Relaxed structures from a DFT study of the fcc Rh(111) / 7.1 Cl atoms per nm² / fcc Rh(111) junction

They can include metastable forms and reference structures, such as a clean host or a free molecule. Learned potentials proposed many of the starting structures, and made any amorphous part.

The stack (4 Cl and 93 Rh atoms), relaxed in r2SCAN under constraints:
97
Lattice="8.0623 0 0 -4.0312 6.9822 0 0 0 36" pbc="T T F"
Rh 0 1.552 6.5
Rh 2.687 1.552 6.5
Rh 5.375 1.552 6.5
Rh -1.344 3.879 6.5
Rh 1.344 3.879 6.5
Rh 4.031 3.879 6.5
Rh -2.687 6.206 6.5
Rh 0 6.206 6.5
Rh 2.687 6.206 6.5
Rh 1.344 0.776 8.694
Rh 4.031 0.776 8.694
Rh 6.719 0.776 8.694
Rh 0 3.103 8.694
Rh 2.687 3.103 8.694
Rh 5.375 3.103 8.694
Rh -1.344 5.431 8.694
Rh 1.344 5.431 8.694
Rh 4.031 5.431 8.694
Rh -1.34 2.324 10.877
Rh 1.349 2.326 10.879
Rh 4.036 2.321 10.859
Rh -2.686 4.652 10.875
Rh 0 4.652 10.867
Rh 2.689 4.654 10.872
Rh -1.344 6.971 10.857
Rh 1.35 6.979 10.874
Rh 4.031 6.98 10.876
Rh -0.01 1.564 13.095
Rh 2.683 1.552 13.051
Rh 5.37 1.561 13.078
Rh -1.345 3.893 13.087
Rh 1.34 3.882 13.054
Rh 4.027 3.885 13.062
Rh -2.696 6.214 13.066
Rh 0.001 6.213 13.064
Rh 2.69 6.214 13.071
Rh 3.995 0.802 15.224
Rh 2.68 3.081 15.227
Rh 5.375 3.123 15.223
Rh 1.356 5.43 15.208
Rh -1.344 5.465 15.227
Rh 1.325 0.803 15.261
Rh 6.699 0.802 15.259
Rh 0.005 3.124 15.267
Rh 4.003 5.434 15.261
Cl 6.066 0.381 17.555
Rh 2.674 1.507 17.554
Cl 5.032 3.398 17.554
Cl 0.457 3.8 17.554
Rh 2.82 4.168 17.554
Cl -1.559 6.153 17.554
Rh -3.814 6.741 17.554
Rh 1.323 0.805 19.847
Rh 0.004 3.126 19.841
Rh 4.001 5.436 19.847
Rh 3.993 0.805 19.884
Rh 6.697 0.804 19.85
Rh 2.679 3.083 19.882
Rh 5.374 3.125 19.885
Rh 1.354 5.433 19.901
Rh -1.345 5.467 19.881
Rh -0.012 1.567 22.014
Rh 5.369 1.563 22.031
Rh -1.346 3.895 22.022
Rh 4.026 3.887 22.047
Rh -2.698 6.216 22.043
Rh -0.001 6.215 22.045
Rh 2.689 6.216 22.037
Rh 2.682 1.554 22.058
Rh 1.339 3.885 22.054
Rh 5.38 -0.001 24.235
Rh 8.061 0 24.233
Rh -1.342 2.326 24.231
Rh 1.347 2.328 24.229
Rh 4.034 2.323 24.249
Rh -2.687 4.654 24.233
Rh -0.001 4.654 24.242
Rh 2.687 4.657 24.236
Rh -1.345 6.973 24.251
Rh 1.342 0.778 26.414
Rh 4.03 0.778 26.414
Rh 6.717 0.778 26.414
Rh -0.001 3.105 26.414
Rh 2.686 3.105 26.414
Rh 5.374 3.105 26.414
Rh -1.345 5.433 26.414
Rh 1.342 5.433 26.414
Rh 4.03 5.433 26.414
Rh -0.001 1.554 28.608
Rh 2.686 1.554 28.608
Rh 5.374 1.554 28.608
Rh -1.345 3.881 28.608
Rh 1.342 3.881 28.608
Rh 4.03 3.881 28.608
Rh -2.689 6.209 28.608
Rh -0.001 6.209 28.608
Rh 2.686 6.209 28.608

The stack (4 Cl and 94 Rh atoms), relaxed in r2SCAN under constraints:
98
Lattice="8.0623 0 0 -4.0312 6.9822 0 0 0 36" pbc="T T F"
Rh 0 1.552 6.5
Rh 2.687 1.552 6.5
Rh 5.375 1.552 6.5
Rh -1.344 3.879 6.5
Rh 1.344 3.879 6.5
Rh 4.031 3.879 6.5
Rh -2.687 6.206 6.5
Rh 0 6.206 6.5
Rh 2.687 6.206 6.5
Rh 1.344 0.776 8.694
Rh 4.031 0.776 8.694
Rh 6.719 0.776 8.694
Rh 0 3.103 8.694
Rh 2.687 3.103 8.694
Rh 5.375 3.103 8.694
Rh -1.344 5.431 8.694
Rh 1.344 5.431 8.694
Rh 4.031 5.431 8.694
Rh 8.055 0.003 10.866
Rh -1.338 2.332 10.864
Rh 1.347 2.325 10.877
Rh 4.032 2.326 10.882
Rh -2.688 4.658 10.872
Rh 0.001 4.655 10.868
Rh 2.687 4.656 10.87
Rh -1.347 6.977 10.876
Rh 1.339 6.977 10.863
Rh 5.373 1.556 13.047
Rh 0.004 1.549 13.066
Rh 2.682 1.546 13.077
Rh -1.346 3.881 13.075
Rh 1.335 3.893 13.079
Rh 4.03 3.877 13.058
Rh -2.684 6.207 13.068
Rh -0.009 6.209 13.09
Rh 2.688 6.206 13.065
Rh 6.718 0.789 15.184
Rh -0.001 3.089 15.222
Rh 2.67 3.116 15.22
Rh 4.044 5.406 15.208
Rh 1.373 0.762 15.259
Rh 4.057 0.79 15.269
Rh 5.36 3.108 15.262
Rh -1.343 5.42 15.264
Rh 1.344 5.454 15.261
Rh 5.432 1.702 17.471
Rh 2.958 0.859 17.614
Cl -0.343 2.763 17.614
Cl 2.712 3.327 17.574
Rh 4.996 4.337 17.614
Cl 1.716 6.23 17.613
Cl -3.334 6.82 17.654
Rh -0.566 5.277 17.757
Rh -0.453 2.308 20.006
Rh 2.249 2.28 19.97
Rh 4.919 2.304 19.964
Rh -1.82 4.637 19.964
Rh 0.867 4.621 20.043
Rh 3.593 4.628 20.019
Rh -0.464 6.925 19.959
Rh 2.203 6.943 19.968
Rh -3.173 6.962 20.008
Rh 7.581 0.748 22.149
Rh 4.903 0.753 22.136
Rh 2.222 0.754 22.15
Rh 0.881 3.072 22.163
Rh 3.567 3.071 22.161
Rh 6.249 3.076 22.154
Rh -0.47 5.401 22.181
Rh 2.222 5.401 22.162
Rh 4.909 5.402 22.17
Rh -1.809 6.174 24.345
Rh 0.88 1.519 24.35
Rh 3.568 1.526 24.352
Rh 6.253 1.52 24.359
Rh -0.468 3.841 24.364
Rh 4.905 3.847 24.355
Rh 2.215 3.853 24.362
Rh 0.878 6.183 24.365
Rh 3.563 6.176 24.358
Rh -0.467 2.296 26.533
Rh 2.22 2.296 26.533
Rh 4.907 2.296 26.533
Rh -1.811 4.623 26.533
Rh 0.876 4.623 26.533
Rh 3.564 4.623 26.533
Rh -3.155 6.951 26.533
Rh -0.467 6.951 26.533
Rh 2.22 6.951 26.533
Rh 2.22 0.744 28.728
Rh 4.907 0.744 28.728
Rh 7.595 0.744 28.728
Rh 0.876 3.072 28.728
Rh 3.564 3.072 28.728
Rh 6.251 3.072 28.728
Rh -0.467 5.399 28.728
Rh 2.22 5.399 28.728
Rh 4.907 5.399 28.728

The stack (4 Cl and 93 Rh atoms), relaxed in r2SCAN under constraints:
97
Lattice="8.0623 0 0 -4.0312 6.9822 0 0 0 36" pbc="T T F"
Rh 0 1.552 6.5
Rh 2.687 1.552 6.5
Rh 5.375 1.552 6.5
Rh -1.344 3.879 6.5
Rh 1.344 3.879 6.5
Rh 4.031 3.879 6.5
Rh -2.687 6.206 6.5
Rh 0 6.206 6.5
Rh 2.687 6.206 6.5
Rh 1.344 0.776 8.694
Rh 4.031 0.776 8.694
Rh 6.719 0.776 8.694
Rh 0 3.103 8.694
Rh 2.687 3.103 8.694
Rh 5.375 3.103 8.694
Rh -1.344 5.431 8.694
Rh 1.344 5.431 8.694
Rh 4.031 5.431 8.694
Rh 0 0 10.861
Rh 1.344 2.326 10.86
Rh 4.031 2.324 10.876
Rh 6.718 2.326 10.86
Rh -2.687 4.657 10.883
Rh 0 4.651 10.871
Rh 2.686 4.657 10.883
Rh -1.342 6.981 10.875
Rh 1.342 6.981 10.875
Rh 0 1.554 13.069
Rh 2.682 1.558 13.074
Rh 5.38 1.558 13.074
Rh -1.346 3.883 13.064
Rh 1.345 3.883 13.064
Rh 4.031 3.862 13.093
Rh -2.685 6.207 13.067
Rh 0 6.207 13.068
Rh 2.685 6.207 13.067
Rh 1.337 0.756 15.245
Rh 4.031 0.807 15.2
Rh 6.725 0.756 15.245
Rh 0 3.108 15.205
Rh 4.031 5.423 15.208
Rh 2.656 3.108 15.266
Rh 5.406 3.108 15.266
Rh -1.335 5.445 15.27
Rh 1.335 5.445 15.271
Cl 4.032 0.861 17.596
Cl 1.87 3.146 17.597
Cl 6.196 3.146 17.596
Rh 0.002 4.694 17.596
Cl 4.032 5.595 17.596
Rh -1.927 6.645 17.596
Rh 1.93 6.646 17.596
Rh 1.342 0.757 19.947
Rh 6.731 0.757 19.947
Rh 2.661 3.109 19.926
Rh 5.411 3.109 19.926
Rh -1.33 5.446 19.921
Rh 1.34 5.446 19.922
Rh 4.036 0.809 19.993
Rh 0.005 3.11 19.988
Rh 4.037 5.424 19.985
Rh 0.005 1.556 22.123
Rh 2.688 1.559 22.118
Rh 5.385 1.559 22.118
Rh -1.34 3.884 22.128
Rh 1.35 3.884 22.129
Rh 4.036 3.864 22.099
Rh -2.68 6.208 22.126
Rh 0.005 6.209 22.124
Rh 2.69 6.208 22.126
Rh 0.005 0.001 24.331
Rh 2.695 0 24.317
Rh 5.378 0 24.317
Rh -1.339 2.327 24.332
Rh 1.349 2.327 24.332
Rh 4.036 2.325 24.316
Rh -2.681 4.658 24.309
Rh 0.005 4.652 24.321
Rh 2.691 4.658 24.309
Rh 1.349 0.777 26.498
Rh 4.036 0.777 26.498
Rh 6.723 0.777 26.498
Rh 0.005 3.104 26.498
Rh 2.692 3.104 26.498
Rh 5.38 3.104 26.498
Rh -1.339 5.432 26.498
Rh 1.349 5.432 26.498
Rh 4.036 5.432 26.498
Rh 0.005 1.553 28.692
Rh 2.692 1.553 28.692
Rh 5.38 1.553 28.692
Rh -1.339 3.88 28.692
Rh 1.349 3.88 28.692
Rh 4.036 3.88 28.692
Rh -2.683 6.207 28.692
Rh 0.005 6.207 28.692
Rh 2.692 6.207 28.692

The stack (4 Cl and 92 Rh atoms), relaxed in r2SCAN under constraints:
96
Lattice="8.0623 0 0 -4.0312 6.9822 0 0 0 36" pbc="T T F"
Rh 0 1.552 6.5
Rh 2.687 1.552 6.5
Rh 5.375 1.552 6.5
Rh -1.344 3.879 6.5
Rh 1.344 3.879 6.5
Rh 4.031 3.879 6.5
Rh -2.687 6.206 6.5
Rh 0 6.206 6.5
Rh 2.687 6.206 6.5
Rh 1.344 0.776 8.694
Rh 4.031 0.776 8.694
Rh 6.719 0.776 8.694
Rh 0 3.103 8.694
Rh 2.687 3.103 8.694
Rh 5.375 3.103 8.694
Rh -1.344 5.431 8.694
Rh 1.344 5.431 8.694
Rh 4.031 5.431 8.694
Rh -1.344 2.329 10.879
Rh 1.343 2.331 10.871
Rh 4.032 2.331 10.871
Rh 0 4.652 10.872
Rh 2.687 4.654 10.873
Rh 5.375 4.652 10.871
Rh -4.03 6.979 10.875
Rh -1.344 6.976 10.858
Rh 1.342 6.979 10.875
Rh 2.687 1.547 13.083
Rh 0.005 1.562 13.078
Rh 5.37 1.561 13.078
Rh -1.344 3.871 13.073
Rh 1.351 3.876 13.067
Rh 4.023 3.876 13.067
Rh -2.689 6.206 13.061
Rh 0.002 6.206 13.061
Rh 2.687 6.223 13.059
Rh 1.345 0.772 15.248
Rh 4.03 0.772 15.249
Rh 6.719 0.809 15.244
Rh 2.687 3.083 15.243
Rh -1.344 5.433 15.163
Rh 1.376 5.434 15.235
Rh 4 5.434 15.235
Rh 0.002 3.113 15.256
Rh 5.372 3.113 15.256
Cl 0.988 0.223 17.564
Cl 4.384 0.223 17.565
Cl 0.357 3.714 17.559
Cl 5.014 3.714 17.559
Rh 2.686 4.117 17.553
Rh 2.686 6.841 17.57
Rh 1.341 0.8 19.876
Rh 4.026 0.8 19.876
Rh 6.715 0.838 19.882
Rh -0.001 3.141 19.866
Rh 2.684 3.112 19.879
Rh 5.369 3.141 19.867
Rh 1.371 5.463 19.889
Rh 3.996 5.463 19.889
Rh -1.348 5.461 19.961
Rh 0.001 1.589 22.046
Rh 2.684 1.576 22.041
Rh 5.366 1.589 22.046
Rh -1.347 3.899 22.05
Rh 1.348 3.904 22.055
Rh 4.02 3.904 22.055
Rh -2.693 6.233 22.064
Rh -0.002 6.233 22.064
Rh 2.684 6.251 22.066
Rh -0.002 0.025 24.248
Rh 5.37 0.025 24.248
Rh -1.348 2.358 24.245
Rh 2.684 0.022 24.265
Rh 1.339 2.359 24.253
Rh 4.028 2.359 24.253
Rh -2.692 4.68 24.252
Rh -0.003 4.68 24.252
Rh 2.684 4.682 24.25
Rh 1.34 0.804 26.429
Rh 4.027 0.804 26.429
Rh 6.715 0.804 26.429
Rh -0.004 3.131 26.429
Rh 2.684 3.131 26.429
Rh 5.371 3.131 26.429
Rh -1.347 5.459 26.429
Rh 1.34 5.459 26.429
Rh 4.027 5.459 26.429
Rh -0.004 1.58 28.623
Rh 2.684 1.58 28.623
Rh 5.371 1.58 28.623
Rh -1.347 3.907 28.623
Rh 1.34 3.907 28.623
Rh 4.027 3.907 28.623
Rh -2.691 6.234 28.623
Rh -0.004 6.234 28.623
Rh 2.684 6.234 28.623

The stack (4 Cl and 95 Rh atoms), relaxed in r2SCAN under constraints:
99
Lattice="8.0623 0 0 -4.0312 6.9822 0 0 0 36" pbc="T T F"
Rh 0 1.552 6.5
Rh 2.687 1.552 6.5
Rh 5.375 1.552 6.5
Rh -1.344 3.879 6.5
Rh 1.344 3.879 6.5
Rh 4.031 3.879 6.5
Rh -2.687 6.206 6.5
Rh 0 6.206 6.5
Rh 2.687 6.206 6.5
Rh 1.344 0.776 8.694
Rh 4.031 0.776 8.694
Rh 6.719 0.776 8.694
Rh 0 3.103 8.694
Rh 2.687 3.103 8.694
Rh 5.375 3.103 8.694
Rh -1.344 5.431 8.694
Rh 1.344 5.431 8.694
Rh 4.031 5.431 8.694
Rh 8.056 0.004 10.872
Rh 1.338 2.325 10.872
Rh 4.027 2.324 10.869
Rh 6.71 2.328 10.862
Rh 2.686 4.65 10.865
Rh -0.006 4.65 10.872
Rh 5.368 4.651 10.863
Rh -1.349 6.976 10.872
Rh 1.34 6.978 10.864
Rh 0.015 1.556 13.061
Rh 2.693 1.552 13.078
Rh 5.384 1.552 13.071
Rh -1.326 3.886 13.066
Rh 1.349 3.882 13.079
Rh 4.042 3.879 13.077
Rh -2.667 6.213 13.069
Rh 0.013 6.212 13.072
Rh 2.705 6.21 13.059
Rh 4.054 0.794 15.245
Rh 6.747 0.789 15.238
Rh 2.696 3.112 15.247
Rh 5.406 3.115 15.243
Rh -1.323 5.425 15.238
Rh 1.384 5.443 15.228
Rh 4.062 5.451 15.238
Rh 1.325 0.786 15.272
Rh 0.003 3.088 15.262
Rh 2.422 0.036 17.571
Cl 4.53 1.079 17.569
Rh 1.103 2.2 17.571
Rh 6.587 2.211 17.57
Cl 3.101 3.371 17.569
Rh 5.107 4.441 17.571
Cl -0.734 4.887 17.568
Cl 1.908 5.76 17.57
Rh 3.871 6.898 17.57
Rh 1.321 0.784 19.867
Rh 4.051 0.792 19.894
Rh 6.744 0.787 19.902
Rh 0 3.086 19.878
Rh 2.692 3.11 19.891
Rh 5.403 3.113 19.897
Rh -1.326 5.423 19.901
Rh 1.381 5.441 19.911
Rh 4.058 5.449 19.902
Rh 2.69 1.55 22.062
Rh 0.011 1.554 22.079
Rh 5.38 1.55 22.068
Rh -1.33 3.884 22.074
Rh 1.346 3.88 22.06
Rh 4.038 3.877 22.062
Rh -2.67 6.211 22.07
Rh 0.01 6.21 22.067
Rh 2.701 6.208 22.08
Rh 8.053 0.002 24.267
Rh 1.335 2.323 24.267
Rh 4.024 2.322 24.27
Rh 6.707 2.326 24.277
Rh -0.009 4.648 24.267
Rh 2.682 4.648 24.274
Rh 5.364 4.649 24.276
Rh -1.352 6.974 24.267
Rh 1.337 6.976 24.275
Rh 1.341 0.774 26.445
Rh 4.028 0.774 26.445
Rh 6.715 0.774 26.445
Rh -0.003 3.101 26.445
Rh 2.684 3.101 26.445
Rh 5.372 3.101 26.445
Rh -1.347 5.429 26.445
Rh 1.341 5.429 26.445
Rh 4.028 5.429 26.445
Rh -0.003 1.55 28.639
Rh 2.684 1.55 28.639
Rh 5.372 1.55 28.639
Rh -1.347 3.877 28.639
Rh 1.341 3.877 28.639
Rh 4.028 3.877 28.639
Rh -2.691 6.204 28.639
Rh -0.003 6.204 28.639
Rh 2.684 6.204 28.639

The stack (4 Cl and 90 Rh atoms), relaxed in r2SCAN under constraints:
94
Lattice="8.0623 0 0 -4.0312 6.9822 0 0 0 36" pbc="T T F"
Rh 0 1.552 6.5
Rh 2.687 1.552 6.5
Rh 5.375 1.552 6.5
Rh -1.344 3.879 6.5
Rh 1.344 3.879 6.5
Rh 4.031 3.879 6.5
Rh -2.687 6.206 6.5
Rh 0 6.206 6.5
Rh 2.687 6.206 6.5
Rh 1.344 0.776 8.694
Rh 4.031 0.776 8.694
Rh 6.719 0.776 8.694
Rh 0 3.103 8.694
Rh 2.687 3.103 8.694
Rh 5.375 3.103 8.694
Rh -1.344 5.431 8.694
Rh 1.344 5.431 8.694
Rh 4.031 5.431 8.694
Rh 2.687 0 10.87
Rh 5.377 0.001 10.875
Rh 8.06 0.001 10.876
Rh -1.344 2.327 10.876
Rh 1.341 2.329 10.875
Rh 4.034 2.329 10.874
Rh -2.687 4.653 10.875
Rh -0.001 4.652 10.875
Rh 2.687 4.655 10.872
Rh 2.687 1.556 13.043
Rh -2.689 6.207 13.045
Rh 0.001 6.206 13.045
Rh -0.004 1.555 13.108
Rh 5.378 1.555 13.106
Rh -1.344 3.876 13.109
Rh 1.338 3.878 13.063
Rh 4.037 3.878 13.06
Rh 2.688 6.213 13.06
Rh 1.332 0.785 15.215
Rh 4.041 0.784 15.212
Rh 2.689 3.116 15.188
Rh -1.344 5.419 15.216
Rh 1.354 5.429 15.189
Rh 4.022 5.428 15.186
Rh 6.718 0.769 15.281
Rh 0.01 3.111 15.285
Rh 5.365 3.111 15.282
Cl -1.358 6.973 17.194
Cl 4.561 3.526 17.546
Cl 2.651 6.838 17.544
Cl 0.754 3.533 17.56
Rh -1.386 6.949 19.587
Rh 1.288 2.292 19.661
Rh 4.002 2.293 19.66
Rh 6.676 2.293 19.736
Rh -0.05 4.612 19.662
Rh 2.645 4.621 19.737
Rh 5.339 4.612 19.66
Rh 1.308 6.961 19.661
Rh 3.983 6.96 19.659
Rh 1.305 0.739 21.787
Rh 3.984 0.739 21.788
Rh 2.645 3.06 21.84
Rh -1.387 5.4 21.788
Rh 1.294 5.4 21.84
Rh 3.995 5.4 21.839
Rh 6.676 0.74 21.853
Rh -0.042 3.069 21.853
Rh 5.331 3.069 21.852
Rh -0.039 1.514 24.023
Rh 2.645 1.515 24.023
Rh 5.329 1.514 24.023
Rh -1.387 3.846 24.022
Rh 1.3 3.842 24.028
Rh 3.989 3.842 24.028
Rh -2.73 6.17 24.022
Rh -0.043 6.17 24.022
Rh 2.645 6.172 24.028
Rh 1.301 2.291 26.203
Rh 3.988 2.291 26.203
Rh 6.676 2.291 26.203
Rh -0.043 4.618 26.203
Rh 2.645 4.618 26.203
Rh 5.332 4.618 26.203
Rh -1.386 6.946 26.203
Rh 1.301 6.946 26.203
Rh 3.988 6.946 26.203
Rh 1.301 0.739 28.397
Rh 3.988 0.739 28.397
Rh 6.676 0.739 28.397
Rh -0.043 3.067 28.397
Rh 2.645 3.067 28.397
Rh 5.332 3.067 28.397
Rh -1.386 5.394 28.397
Rh 1.301 5.394 28.397
Rh 3.988 5.394 28.397

One of the parted halves (1 Cl and 45 Rh atoms), relaxed in r2SCAN with the first 18 atoms held:
46
Lattice="8.0623 0 0 -4.0312 6.9822 0 0 0 36" pbc="T T F"
Rh 0 1.552 6.5
Rh 2.687 1.552 6.5
Rh 5.375 1.552 6.5
Rh -1.344 3.879 6.5
Rh 1.344 3.879 6.5
Rh 4.031 3.879 6.5
Rh -2.687 6.206 6.5
Rh 0 6.206 6.5
Rh 2.687 6.206 6.5
Rh 1.344 0.776 8.694
Rh 4.031 0.776 8.694
Rh 6.719 0.776 8.694
Rh 0 3.103 8.694
Rh 2.687 3.103 8.694
Rh 5.375 3.103 8.694
Rh -1.344 5.431 8.694
Rh 1.344 5.431 8.694
Rh 4.031 5.431 8.694
Rh 0 4.656 10.85
Rh 0 0 10.874
Rh -1.34 2.332 10.881
Rh 1.34 2.332 10.881
Rh 4.031 2.328 10.874
Rh -2.681 4.656 10.881
Rh 2.681 4.656 10.881
Rh -1.341 6.977 10.881
Rh 1.341 6.977 10.881
Rh 0 1.553 13.062
Rh 2.69 1.555 13.059
Rh 5.372 1.555 13.059
Rh -1.357 3.873 13.091
Rh 1.356 3.873 13.091
Rh 4.031 3.878 13.057
Rh -2.688 6.208 13.064
Rh 0 6.222 13.093
Rh 2.687 6.208 13.064
Rh 1.32 0.766 15.207
Rh 6.742 0.766 15.208
Rh 0 3.109 15.214
Rh -1.343 5.433 15.216
Rh 1.343 5.433 15.216
Rh 4.031 5.46 15.21
Rh 4.031 0.733 15.252
Rh 2.645 3.13 15.253
Rh 5.417 3.13 15.253
Cl 4.032 2.332 17.087

One of the parted halves (3 Cl and 49 Rh atoms), relaxed in r2SCAN with the first 18 atoms held:
52
Lattice="8.0623 0 0 -4.0312 6.9822 0 0 0 36" pbc="T T F"
Rh 1.344 0.776 26.49
Rh 4.032 0.776 26.49
Rh 6.719 0.776 26.49
Rh 0.001 3.103 26.49
Rh 2.688 3.103 26.49
Rh 5.375 3.103 26.49
Rh -1.343 5.431 26.49
Rh 1.344 5.431 26.49
Rh 4.032 5.431 26.49
Rh 0.001 1.552 28.685
Rh 2.688 1.552 28.685
Rh 5.375 1.552 28.685
Rh -1.343 3.879 28.685
Rh 1.344 3.879 28.685
Rh 4.032 3.879 28.685
Rh -2.687 6.207 28.685
Rh 0.001 6.207 28.685
Rh 2.688 6.207 28.685
Cl -1.022 5.724 15.924
Cl 6.712 0.593 16.021
Cl 1.384 2.965 16.905
Rh 0.038 4.728 17.798
Rh 5.5 0.044 17.924
Rh -0.11 1.38 17.867
Rh -1.329 6.964 17.871
Rh 1.369 0.781 19.906
Rh 4.045 0.808 19.902
Rh 0 3.108 19.896
Rh 2.699 3.109 19.933
Rh -1.37 5.41 19.922
Rh 1.38 5.416 19.909
Rh 4.038 5.427 19.947
Rh 6.72 0.772 20.027
Rh 5.366 3.112 19.953
Rh -0.004 1.557 22.137
Rh 2.679 1.554 22.109
Rh 5.37 1.561 22.132
Rh -1.341 3.886 22.099
Rh 1.335 3.877 22.102
Rh 4.024 3.879 22.096
Rh -2.686 6.212 22.109
Rh 0.005 6.214 22.119
Rh 2.689 6.204 22.13
Rh 0.004 0.003 24.333
Rh 2.685 0.003 24.296
Rh 5.377 0.003 24.306
Rh -1.341 2.327 24.338
Rh 1.346 2.33 24.337
Rh 4.023 2.335 24.313
Rh -0.001 4.649 24.294
Rh 2.689 4.647 24.308
Rh 5.373 4.651 24.298

One of the parted halves (2 Cl and 45 Rh atoms), relaxed in r2SCAN with the first 18 atoms held:
47
Lattice="8.0623 0 0 -4.0312 6.9822 0 0 0 36" pbc="T T F"
Rh 0 1.552 6.5
Rh 2.687 1.552 6.5
Rh 5.375 1.552 6.5
Rh -1.344 3.879 6.5
Rh 1.344 3.879 6.5
Rh 4.031 3.879 6.5
Rh -2.687 6.206 6.5
Rh 0 6.206 6.5
Rh 2.687 6.206 6.5
Rh 1.344 0.776 8.694
Rh 4.031 0.776 8.694
Rh 6.719 0.776 8.694
Rh 0 3.103 8.694
Rh 2.687 3.103 8.694
Rh 5.375 3.103 8.694
Rh -1.344 5.431 8.694
Rh 1.344 5.431 8.694
Rh 4.031 5.431 8.694
Rh 2.687 0.001 10.849
Rh -1.344 2.328 10.848
Rh 0.002 0.005 10.881
Rh 5.372 0.005 10.881
Rh 1.34 2.322 10.881
Rh 4.034 2.322 10.881
Rh -2.681 4.654 10.881
Rh -0.006 4.654 10.882
Rh 2.687 4.654 10.869
Rh 2.687 6.207 13.05
Rh 0.013 1.545 13.085
Rh 5.362 1.545 13.085
Rh 2.687 1.565 13.08
Rh -1.344 3.894 13.085
Rh 1.345 3.881 13.052
Rh 4.03 3.881 13.052
Rh -2.698 6.202 13.08
Rh 0.01 6.202 13.08
Rh 1.303 0.8 15.246
Rh 4.072 0.8 15.246
Rh 6.719 0.804 15.204
Rh -0.022 3.092 15.205
Rh 2.688 3.089 15.229
Rh 5.397 3.092 15.205
Rh -1.344 5.388 15.244
Rh 1.329 5.441 15.229
Rh 4.046 5.441 15.229
Cl 2.687 0.003 17.094
Cl 2.688 4.658 17.098

One of the parted halves (2 Cl and 49 Rh atoms), relaxed in r2SCAN with the first 18 atoms held:
51
Lattice="8.0623 0 0 -4.0312 6.9822 0 0 0 36" pbc="T T F"
Rh 1.344 0.776 26.49
Rh 4.032 0.776 26.49
Rh 6.719 0.776 26.49
Rh 0.001 3.103 26.49
Rh 2.688 3.103 26.49
Rh 5.375 3.103 26.49
Rh -1.343 5.431 26.49
Rh 1.344 5.431 26.49
Rh 4.032 5.431 26.49
Rh 0.001 1.552 28.685
Rh 2.688 1.552 28.685
Rh 5.375 1.552 28.685
Rh -1.343 3.879 28.685
Rh 1.344 3.879 28.685
Rh 4.032 3.879 28.685
Rh -2.687 6.207 28.685
Rh 0.001 6.207 28.685
Rh 2.688 6.207 28.685
Cl 7.075 0.07 16.38
Cl 0.821 3.157 16.393
Rh -0.049 4.768 17.823
Rh 1.225 6.977 17.822
Rh 2.683 0.004 17.929
Rh 0.285 1.392 17.856
Rh 4.064 0.84 19.913
Rh 6.745 0.773 19.902
Rh 0.017 3.086 19.906
Rh -1.383 5.372 19.911
Rh 1.394 5.407 19.882
Rh 1.372 0.763 20.022
Rh 2.708 3.097 19.953
Rh 5.377 3.103 19.957
Rh 4.05 5.42 19.955
Rh 5.37 1.549 22.112
Rh -0.013 1.562 22.13
Rh 2.685 1.557 22.137
Rh -1.343 3.888 22.11
Rh 1.333 3.895 22.086
Rh 4.026 3.884 22.107
Rh -2.692 6.209 22.138
Rh -0.009 6.213 22.112
Rh 2.671 6.212 22.087
Rh 2.683 0.003 24.307
Rh 5.379 0.004 24.296
Rh 8.058 0.006 24.332
Rh -1.345 2.329 24.336
Rh 1.336 2.329 24.332
Rh 4.032 2.336 24.315
Rh -0.001 4.648 24.297
Rh 2.687 4.655 24.299
Rh 5.368 4.651 24.315

One of the parted halves (3 Cl and 49 Rh atoms), relaxed in r2SCAN with the first 18 atoms held:
52
Lattice="8.0623 0 0 -4.0312 6.9822 0 0 0 36" pbc="T T F"
Rh 0 1.552 6.5
Rh 2.687 1.552 6.5
Rh 5.375 1.552 6.5
Rh -1.344 3.879 6.5
Rh 1.344 3.879 6.5
Rh 4.031 3.879 6.5
Rh -2.687 6.206 6.5
Rh 0 6.206 6.5
Rh 2.687 6.206 6.5
Rh 1.344 0.776 8.694
Rh 4.031 0.776 8.694
Rh 6.719 0.776 8.694
Rh 0 3.103 8.694
Rh 2.687 3.103 8.694
Rh 5.375 3.103 8.694
Rh -1.344 5.431 8.694
Rh 1.344 5.431 8.694
Rh 4.031 5.431 8.694
Rh 1.343 2.325 10.846
Rh -4.03 6.979 10.848
Rh 2.685 0.003 10.891
Rh 5.379 0.001 10.889
Rh 4.029 2.331 10.886
Rh 6.719 2.324 10.852
Rh 0.002 4.649 10.878
Rh 2.698 4.658 10.872
Rh 5.369 4.658 10.877
Rh 0.005 1.556 13.047
Rh 2.691 1.549 13.085
Rh 5.377 1.551 13.076
Rh -1.347 3.883 13.056
Rh 1.354 3.882 13.055
Rh 4.034 3.888 13.087
Rh -2.686 6.219 13.082
Rh 0.002 6.202 13.066
Rh 2.693 6.216 13.075
Rh -0.006 3.108 15.157
Rh 2.699 3.11 15.233
Rh 5.366 3.101 15.24
Rh 4.029 5.418 15.247
Rh 1.343 0.778 15.292
Rh 4.022 0.812 15.262
Rh 6.711 0.754 15.278
Rh -1.379 5.414 15.277
Rh 1.364 5.407 15.283
Rh 5.349 0.005 17.313
Rh -0.103 1.738 17.318
Rh -0.027 4.534 17.259
Rh -1.301 6.922 17.387
Cl -3.5 6.641 18.287
Cl -0.158 3.211 19.162
Cl 4.124 0.364 19.261
